Relaxed structures from a DFT study of Ti on Si's site next to interstitial C in SiC (P63mc); 4H polytype

They can include metastable forms, forms that only their symmetry keeps from distorting, and reference structures, such as a clean host or a free molecule. Many lattices were held, and may come from another functional. Learned potentials proposed many of the starting structures, and made any amorphous part.

A supercell with the defect (49 C, 47 Si and 1 Ti atoms, charge +2), relaxed in r2SCAN:
97
Lattice="9.2337 5.3311 0 -9.2337 5.3311 0 0 5.3311 10.0772" pbc="T T T"
Si 1.52 2.659 0.009
Si -6.181 5.328 0.004
Si -3.06 5.331 0.002
Si -0.001 5.331 0.004
Si 3.069 5.339 0.007
Si 9.233 5.332 0.003
Si 1.53 7.994 0.001
Si 4.619 7.998 0.039
C -1.51 2.671 1.877
C 1.54 2.666 1.885
C -0.002 5.33 1.892
C 3.07 5.309 1.885
C 6.164 5.297 1.864
C -6.18 5.35 1.877
C -3.057 5.352 1.877
C -4.613 7.999 1.865
C -1.537 8 1.874
C 1.516 8.001 1.885
C 0.001 10.661 1.89
C 4.622 7.998 2.033
Si 0.023 1.77 2.523
Si -1.533 4.444 2.523
Si 1.525 4.429 2.525
Si 4.618 4.435 2.515
Si -4.618 4.569 2.484
Si 6.267 7.04 2.483
Si -6.158 7.127 2.518
Si -3.068 7.131 2.514
Si -0.018 7.103 2.523
Si 2.983 7.053 2.504
Si -1.524 9.759 2.521
Si 1.531 9.776 2.524
Ti 4.649 8.015 4.31
C -1.545 4.439 4.417
C 1.522 4.423 4.414
C 2.94 7.027 4.404
C 6.343 6.995 4.364
C -6.158 7.136 4.412
C -3.061 7.148 4.403
C -0.026 7.103 4.414
C -4.616 9.773 4.411
C -1.518 9.755 4.414
C 1.543 9.773 4.416
C 4.615 9.99 4.364
C 0.043 12.433 4.409
Si -0.002 5.332 5.034
Si 3.058 5.286 5.038
Si -3.051 5.392 5.027
Si -7.684 7.998 5.037
Si -4.613 7.998 5.035
Si -1.535 8.004 5.036
Si 1.492 8.001 5.036
Si 7.76 7.99 5.024
Si -3.056 10.617 5.036
Si 0.003 10.665 5.035
Si 3.054 10.704 5.036
C 5.169 8.313 6.345
C -0.003 5.331 6.924
C -4.617 7.99 6.931
C -1.549 8.018 6.928
C 1.468 7.988 6.921
C -6.2 10.602 6.929
C -3.086 10.661 6.932
C -0.006 10.666 6.925
C 3.078 10.658 6.932
C 6.189 10.746 6.923
C -1.45 13.316 6.916
C 1.557 13.313 6.928
C 4.247 7.784 7.044
Si 1.516 6.21 7.563
Si -1.508 6.268 7.566
Si -6.16 8.84 7.575
Si -3.085 8.869 7.572
Si -0.042 8.903 7.562
Si 2.874 8.948 7.619
Si 6.416 9.034 7.554
Si -4.666 11.347 7.623
Si -1.534 11.551 7.566
Si 1.522 11.557 7.565
Si 4.617 11.561 7.579
Si 0.057 14.223 7.564
C 1.533 6.223 9.449
C 6.161 8.886 9.4
C -1.538 11.553 9.45
C 0.005 14.221 9.45
C -1.535 6.226 9.454
C -6.152 8.876 9.482
C -3.083 8.881 9.479
C -0.004 8.892 9.45
C 3.058 8.891 9.464
C -4.623 11.533 9.469
C 1.534 11.552 9.457
C 4.614 11.557 9.481
Si 4.616 7.998 10.05
Si -1.528 8 10.074
Si 6.161 10.662 10.063
Si -1.528 13.324 10.069

A supercell with the defect (49 C, 47 Si and 1 Ti atoms, charge +2), relaxed in HSE06:
97
Lattice="9.2337 5.3311 0 -9.2337 5.3311 0 0 5.3311 10.0772" pbc="T T T"
Si -0.001 0.001 0.003
Si 1.52 2.66 0.01
Si -6.181 5.329 0.004
Si -3.059 5.331 0.002
Si -0.001 5.332 0.004
Si 3.069 5.339 0.007
Si 1.529 7.995 0.001
Si 4.619 7.998 0.042
C -1.509 2.671 1.876
C 1.539 2.666 1.886
C -0.002 5.33 1.892
C 3.071 5.309 1.885
C 6.164 5.296 1.864
C -6.181 5.35 1.877
C -3.056 5.352 1.877
C -4.613 7.998 1.866
C -1.537 8 1.874
C 1.516 8.001 1.884
C 0.001 10.661 1.89
C 4.622 7.998 2.036
Si 0.022 1.771 2.523
Si -1.533 4.444 2.523
Si 1.525 4.43 2.525
Si 4.618 4.434 2.516
Si -4.619 4.572 2.483
Si 6.27 7.038 2.481
Si -6.159 7.127 2.518
Si -3.068 7.131 2.515
Si -0.018 7.103 2.523
Si 2.981 7.053 2.503
Si -1.524 9.759 2.521
Si 1.531 9.776 2.524
Ti 4.65 8.015 4.298
C -1.545 4.439 4.417
C 1.523 4.424 4.415
C 2.947 7.031 4.404
C 6.337 6.997 4.363
C -6.158 7.136 4.413
C -3.061 7.147 4.404
C -0.024 7.103 4.414
C -4.616 9.771 4.411
C -1.518 9.755 4.413
C 1.543 9.773 4.416
C 4.614 9.983 4.364
C 0.042 12.434 4.409
Si -0.001 5.332 5.034
Si 3.059 5.287 5.037
Si -3.051 5.39 5.027
Si -7.684 7.998 5.036
Si -4.613 7.997 5.035
Si -1.535 8.003 5.036
Si 1.493 8.001 5.035
Si 7.758 7.991 5.024
Si -3.056 10.616 5.035
Si 0.002 10.665 5.034
Si 3.053 10.704 5.035
C 5.161 8.309 6.342
C -0.003 5.331 6.924
C -4.617 7.991 6.932
C -1.548 8.018 6.928
C 1.471 7.989 6.921
C -6.198 10.604 6.929
C -3.084 10.66 6.932
C -0.005 10.666 6.924
C 3.078 10.66 6.933
C 6.187 10.744 6.923
C -1.453 13.316 6.916
C 1.557 13.313 6.929
C 4.252 7.786 7.052
Si 1.516 6.211 7.563
Si -1.508 6.268 7.565
Si -6.16 8.84 7.576
Si -3.084 8.868 7.573
Si -0.041 8.903 7.561
Si 2.869 8.954 7.623
Si 6.418 9.035 7.557
Si -4.663 11.34 7.626
Si -1.533 11.551 7.566
Si 1.522 11.558 7.565
Si 4.617 11.562 7.58
Si 0.057 14.222 7.563
C 1.533 6.224 9.449
C -0.003 8.893 9.449
C 6.16 8.885 9.401
C -1.537 11.553 9.45
C 0.004 14.222 9.449
C -1.535 6.226 9.453
C -6.152 8.877 9.483
C -3.084 8.881 9.48
C 3.058 8.891 9.466
C -4.622 11.532 9.47
C 1.534 11.553 9.457
C 4.614 11.558 9.482
Si -1.527 8 10.073
Si 4.616 7.997 10.051
Si 6.161 10.662 10.062
Si -1.527 13.324 10.069

A supercell with the defect (49 C, 47 Si and 1 Ti atoms, charge +2), relaxed in PBEsol:
97
Lattice="9.2337 5.3311 0 -9.2337 5.3311 0 0 5.3311 10.0772" pbc="T T T"
Si 1.521 2.659 0.008
Si -6.181 5.329 0.002
Si -3.061 5.331 0.001
Si -0.001 5.331 0.006
Si 3.069 5.336 0.006
Si 9.232 5.331 0.004
Si 1.53 7.994 0.002
Si 4.619 7.998 0.046
C -1.51 2.672 1.879
C 1.539 2.666 1.886
C -6.183 5.35 1.877
C -0.002 5.33 1.894
C 3.071 5.307 1.886
C 6.162 5.294 1.865
C -3.057 5.351 1.879
C -4.614 7.997 1.866
C -1.538 7.999 1.874
C 1.514 8.002 1.886
C -0.001 10.662 1.891
C 4.621 7.997 2.037
Si 0.022 1.77 2.524
Si -1.534 4.443 2.526
Si 1.525 4.429 2.527
Si 4.617 4.432 2.518
Si -4.62 4.569 2.484
Si 6.266 7.038 2.484
Si -6.158 7.127 2.52
Si -3.07 7.13 2.516
Si -0.019 7.102 2.524
Si 2.983 7.053 2.505
Si -1.525 9.759 2.522
Si 1.53 9.776 2.526
Ti 4.647 8.015 4.291
C -1.546 4.439 4.42
C 1.521 4.423 4.415
C 2.944 7.029 4.408
C 6.339 6.993 4.368
C -6.159 7.136 4.413
C -3.061 7.147 4.404
C -0.025 7.102 4.415
C -4.617 9.77 4.413
C -1.518 9.755 4.414
C 1.541 9.773 4.418
C 4.612 9.988 4.368
C 0.042 12.434 4.41
Si -0.002 5.332 5.035
Si 3.059 5.284 5.04
Si -3.051 5.39 5.03
Si -7.684 7.998 5.039
Si -4.614 7.996 5.037
Si -1.535 8.003 5.039
Si 1.492 8.003 5.038
Si 7.758 7.991 5.027
Si -3.058 10.612 5.04
Si 0.001 10.666 5.035
Si 3.05 10.706 5.039
C 5.194 8.326 6.294
C -0.005 5.33 6.925
C -4.617 7.992 6.932
C -1.548 8.018 6.929
C 1.471 7.986 6.921
C -6.2 10.605 6.93
C -3.084 10.66 6.933
C -0.004 10.665 6.925
C 3.079 10.66 6.933
C 6.185 10.749 6.925
C -1.449 13.311 6.917
C 1.558 13.313 6.93
C 4.265 7.793 7.009
Si 1.516 6.211 7.562
Si -1.507 6.268 7.568
Si -6.158 8.842 7.579
Si -3.086 8.87 7.575
Si -0.039 8.904 7.564
Si 2.886 8.945 7.613
Si 6.414 9.033 7.553
Si -4.663 11.359 7.617
Si -1.533 11.549 7.567
Si 1.523 11.556 7.566
Si 4.615 11.564 7.581
Si 0.058 14.223 7.565
C 1.531 6.223 9.449
C 6.157 8.883 9.399
C -1.536 6.225 9.455
C -6.152 8.876 9.485
C -3.085 8.88 9.481
C -0.003 8.892 9.451
C 3.061 8.889 9.463
C -4.624 11.535 9.469
C -1.538 11.552 9.451
C 1.534 11.552 9.458
C 4.613 11.558 9.484
C 0.004 14.221 9.451
Si -1.528 8 10.074
Si 4.615 7.997 10.051
Si 6.16 10.66 10.061
Si -1.529 13.323 10.068

A supercell with the defect (49 C, 47 Si and 1 Ti atoms, charge +2), relaxed in RPBE:
97
Lattice="9.2337 5.3311 0 -9.2337 5.3311 0 0 5.3311 10.0772" pbc="T T T"
Si 1.521 2.659 0.008
Si -6.181 5.329 0.001
Si -3.06 5.331 0.001
Si -0.001 5.331 0.005
Si 3.069 5.337 0.006
Si 9.233 5.332 0.004
Si 1.53 7.994 0.001
Si 4.619 7.998 0.045
C -1.51 2.673 1.878
C 1.539 2.666 1.885
C -0.002 5.33 1.893
C 3.071 5.306 1.885
C 6.162 5.294 1.864
C -6.183 5.35 1.877
C -3.056 5.351 1.878
C -4.614 7.997 1.866
C -1.538 7.999 1.874
C 1.514 8.002 1.885
C -0.001 10.662 1.891
C 4.621 7.997 2.031
Si 0.022 1.77 2.524
Si -1.533 4.444 2.525
Si 1.525 4.429 2.526
Si 4.618 4.432 2.517
Si -4.62 4.568 2.482
Si 6.266 7.039 2.481
Si -6.158 7.127 2.519
Si -3.07 7.131 2.516
Si -0.019 7.102 2.524
Si 2.982 7.052 2.503
Si -1.525 9.759 2.522
Si 1.53 9.776 2.526
Ti 4.646 8.014 4.302
C -1.547 4.438 4.419
C 1.52 4.422 4.414
C 2.937 7.025 4.406
C 6.344 6.991 4.366
C -6.159 7.138 4.412
C -3.061 7.149 4.404
C -0.027 7.101 4.414
C -4.617 9.772 4.412
C -1.517 9.754 4.413
C 1.543 9.773 4.417
C 4.613 9.993 4.366
C 0.043 12.433 4.409
Si -0.003 5.331 5.034
Si 3.057 5.283 5.039
Si -3.051 5.391 5.03
Si -7.684 7.998 5.038
Si -4.614 7.997 5.036
Si -1.535 8.003 5.038
Si 1.49 8.001 5.036
Si 7.759 7.991 5.026
Si -3.057 10.612 5.038
Si 0.002 10.665 5.035
Si 3.05 10.707 5.037
C 5.191 8.324 6.317
C -0.005 5.33 6.924
C -4.617 7.992 6.931
C -1.549 8.019 6.929
C 1.469 7.986 6.921
C -6.201 10.603 6.929
C -3.084 10.661 6.933
C -0.004 10.665 6.925
C 3.08 10.66 6.933
C 6.186 10.75 6.925
C -1.447 13.311 6.917
C 1.558 13.313 6.929
C 4.258 7.789 7.026
Si 1.516 6.21 7.562
Si -1.506 6.269 7.568
Si -6.158 8.842 7.579
Si -3.086 8.871 7.575
Si -0.04 8.904 7.564
Si 2.88 8.947 7.616
Si 6.42 9.036 7.557
Si -4.664 11.353 7.62
Si -1.533 11.549 7.567
Si 1.523 11.556 7.566
Si 4.615 11.564 7.581
Si 0.058 14.223 7.565
C 1.532 6.223 9.449
C 6.159 8.884 9.401
C -1.535 6.225 9.455
C -6.152 8.876 9.484
C -3.085 8.88 9.48
C -0.003 8.893 9.45
C 3.061 8.889 9.464
C -4.623 11.534 9.47
C -1.538 11.552 9.45
C 1.534 11.552 9.457
C 4.613 11.558 9.483
C 0.004 14.222 9.45
Si -1.528 8 10.073
Si 4.616 7.997 10.05
Si 6.16 10.661 10.061
Si -1.529 13.324 10.069
